Relaxed crystal structures

SrHgSn (P63mc), relaxed in r2SCAN:
{"group": "P6_3mc", "cell": {"a": 4.935, "c": 8.324}, "sites": [["Sr", "2a", 0, 0, 0], ["Hg", "2b", "1/3", "2/3", 0.2036], ["Sn", "2b", "1/3", "2/3", 0.7829]]}

Mg2Sn (Fm-3m), relaxed in r2SCAN:
{"group": "Fm-3m", "cell": {"a": 6.761}, "sites": [["Sn", "4a", 0, 0, 0], ["Mg", "8c", 0.25, 0.25, 0.25]]}

Mg9NiCu8Sn9 (P31m), relaxed in r2SCAN:
{"group": "P31m", "cell": {"a": 7.56, "c": 10.656}, "sites": [["Ni", "1a", 0, 0, 0], ["Cu", "2b", "1/3", "2/3", 0], ["Cu", "3c", 0.3335, 0, 0.3335], ["Cu", "3c", 0.6665, 0, 0.6668], ["Sn", "1a", 0, 0, 0.2437], ["Sn", "2b", "1/3", "2/3", 0.2496], ["Sn", "3c", 0.3337, 0, 0.5842], ["Sn", "3c", 0.6745, 0, 0.9193], ["Mg", "1a", 0, 0, 0.7517], ["Mg", "2b", "1/3", "2/3", 0.7513], ["Mg", "3c", 0.3316, 0, 0.0822], ["Mg", "3c", 0.6679, 0, 0.4162]]}

Mg9NiCu8Sn9 (P31m), relaxed in PBEsol:
{"group": "P31m", "cell": {"a": 7.53, "c": 10.612}, "sites": [["Ni", "1a", 0, 0, 0], ["Cu", "2b", "1/3", "2/3", 0], ["Cu", "3c", 0.3334, 0, 0.3335], ["Cu", "3c", 0.6665, 0, 0.6669], ["Sn", "1a", 0, 0, 0.2439], ["Sn", "2b", "1/3", "2/3", 0.2496], ["Sn", "3c", 0.3337, 0, 0.5842], ["Sn", "3c", 0.6742, 0, 0.9193], ["Mg", "1a", 0, 0, 0.7519], ["Mg", "2b", "1/3", "2/3", 0.7514], ["Mg", "3c", 0.3315, 0, 0.0821], ["Mg", "3c", 0.6679, 0, 0.4162]]}

Mg9NiCu8Sn9 (I-4m2), no spin, relaxed in r2SCAN:
{"group": "I-4m2", "cell": {"a": 4.361, "c": 55.525}, "sites": [["Ni", "2a", 0, 0, 0], ["Cu", "4e", 0, 0, 0.1107], ["Cu", "4e", 0, 0, 0.2221], ["Cu", "4e", 0, 0, 0.3336], ["Cu", "4e", 0, 0, 0.4448], ["Sn", "2c", 0, 0.5, 0.25], ["Sn", "4f", 0, 0.5, 0.0262], ["Sn", "4f", 0, 0.5, 0.1386], ["Sn", "4f", 0, 0.5, 0.5829], ["Sn", "4f", 0, 0.5, 0.6943], ["Mg", "2d", 0, 0.5, 0.75], ["Mg", "4f", 0, 0.5, 0.0828], ["Mg", "4f", 0, 0.5, 0.1943], ["Mg", "4f", 0, 0.5, 0.5275], ["Mg", "4f", 0, 0.5, 0.6386]]}

Mg11NiCu8Sn10 (R3m), no spin, relaxed in r2SCAN:
{"group": "R3m", "cell": {"a": 4.388, "c": 108.568}, "sites": [["Sn", "3a", 0, 0, 0], ["Sn", "3a", 0, 0, 0.6993], ["Sn", "3a", 0, 0, 0.3986], ["Sn", "3a", 0, 0, 0.098], ["Sn", "3a", 0, 0, 0.7975], ["Sn", "3a", 0, 0, 0.4969], ["Sn", "3a", 0, 0, 0.1963], ["Sn", "3a", 0, 0, 0.8958], ["Sn", "3a", 0, 0, 0.5953], ["Sn", "3a", 0, 0, 0.2927], ["Cu", "3a", 0, 0, 0.6738], ["Cu", "3a", 0, 0, 0.3741], ["Cu", "3a", 0, 0, 0.0735], ["Cu", "3a", 0, 0, 0.7729], ["Cu", "3a", 0, 0, 0.4723], ["Cu", "3a", 0, 0, 0.1717], ["Cu", "3a", 0, 0, 0.8712], ["Cu", "3a", 0, 0, 0.5704], ["Ni", "3a", 0, 0, 0.2696], ["Mg", "3a", 0, 0, 0.3501], ["Mg", "3a", 0, 0, 0.0489], ["Mg", "3a", 0, 0, 0.7483], ["Mg", "3a", 0, 0, 0.4476], ["Mg", "3a", 0, 0, 0.1471], ["Mg", "3a", 0, 0, 0.8465], ["Mg", "3a", 0, 0, 0.5459], ["Mg", "3a", 0, 0, 0.2456], ["Mg", "3a", 0, 0, 0.9436], ["Mg", "3a", 0, 0, 0.972], ["Mg", "3a", 0, 0, 0.3211]]}

Mg11Cu8Sn5Sb6 (C2), relaxed in r2SCAN:
{"group": "C2", "cell": {"a": 13.76, "b": 6.119, "c": 15.557, "beta": 104.86}, "sites": [["Cu", "4c", 0.226, 0.5074, 0.0905], ["Cu", "4c", 0.4508, 0.0093, 0.1807], ["Cu", "4c", 0.6802, 0.5, 0.2727], ["Cu", "4c", 0.1362, 0.4843, 0.4553], ["Sb", "4c", 0.3585, 0.2545, 0.0465], ["Sn", "4c", 0.594, 0.7753, 0.1458], ["Sb", "4c", 0.8134, 0.2626, 0.2222], ["Sn", "4c", 0.0519, 0.7298, 0.3183], ["Sb", "4c", 0.2713, 0.2326, 0.4113], ["Sn", "2b", 0, 0.2431, 0.5], ["Mg", "4c", 0.3782, 0.7348, 0.0394], ["Mg", "4c", 0.5809, 0.2844, 0.1231], ["Mg", "4c", 0.8259, 0.7795, 0.2407], ["Mg", "4c", 0.031, 0.2218, 0.3194], ["Mg", "4c", 0.283, 0.7162, 0.4034], ["Mg", "2b", 0, 0.7619, 0.5]]}

Mg9NiCu8Sn9 (I-4m2), relaxed in r2SCAN:
{"group": "I-4m2", "cell": {"a": 13.089, "c": 6.166}, "sites": [["Ni", "2a", 0, 0, 0], ["Cu", "8i", 0.3331, 0, -0.0001], ["Cu", "8g", 0.3334, 0.3334, 0], ["Sn", "2c", 0, 0.5, 0.25], ["Sn", "8i", 0.1627, 0, 0.7563], ["Sn", "8h", 0.3332, 0.8332, 0.25], ["Mg", "2d", 0, 0.5, 0.75], ["Mg", "8i", 0.1655, 0, 0.2493], ["Mg", "8h", 0.1664, 0.6664, 0.25]]}

Ca8CoCu7Sn8 (P3m1), relaxed in r2SCAN:
{"group": "P3m1", "cell": {"a": 9.107, "c": 7.409}, "sites": [["Co", "1a", 0, 0, 0.2], ["Cu", "3d", 0.4996, 0.5004, 0.3357], ["Sn", "1a", 0, 0, 0.8414], ["Sn", "3d", 0.5008, 0.4992, 0.744], ["Cu", "1b", "1/3", "2/3", 0.727], ["Cu", "3d", 0.8335, 0.1665, 0.8345], ["Sn", "1b", "1/3", "2/3", 0.35], ["Sn", "3d", 0.8346, 0.1654, 0.2425], ["Ca", "1c", "2/3", "1/3", 0.0193], ["Ca", "3d", 0.1883, 0.8117, 0.0319], ["Ca", "1c", "2/3", "1/3", 0.516], ["Ca", "3d", 0.1467, 0.8533, 0.5327]]}

Sc3Mg5Cu5Sn8 (R3m), relaxed in r2SCAN:
{"group": "R3m", "cell": {"a": 8.86, "c": 20.232}, "sites": [["Cu", "3a", 0, 0, 0], ["Cu", "3a", 0, 0, 0.5101], ["Cu", "9b", 0.4987, 0.5013, 0.0026], ["Sn", "3a", 0, 0, 0.1296], ["Sn", "3a", 0, 0, 0.6368], ["Sn", "9b", 0.4933, 0.5067, 0.1326], ["Sn", "9b", 0.4979, 0.5021, 0.6363], ["Mg", "3a", 0, 0, 0.8668], ["Mg", "3a", 0, 0, 0.3786], ["Mg", "9b", 0.493, 0.507, 0.8719], ["Sc", "9b", 0.498, 0.502, 0.3944]]}

CaCdSn (P-62m), relaxed in r2SCAN:
{"group": "P-62m", "cell": {"a": 7.663, "c": 4.686}, "sites": [["Ca", "3f", 0.575, 0, 0], ["Cd", "3g", 0.2522, 0, 0.5], ["Sn", "1a", 0, 0, 0], ["Sn", "2d", "1/3", "2/3", 0.5]]}
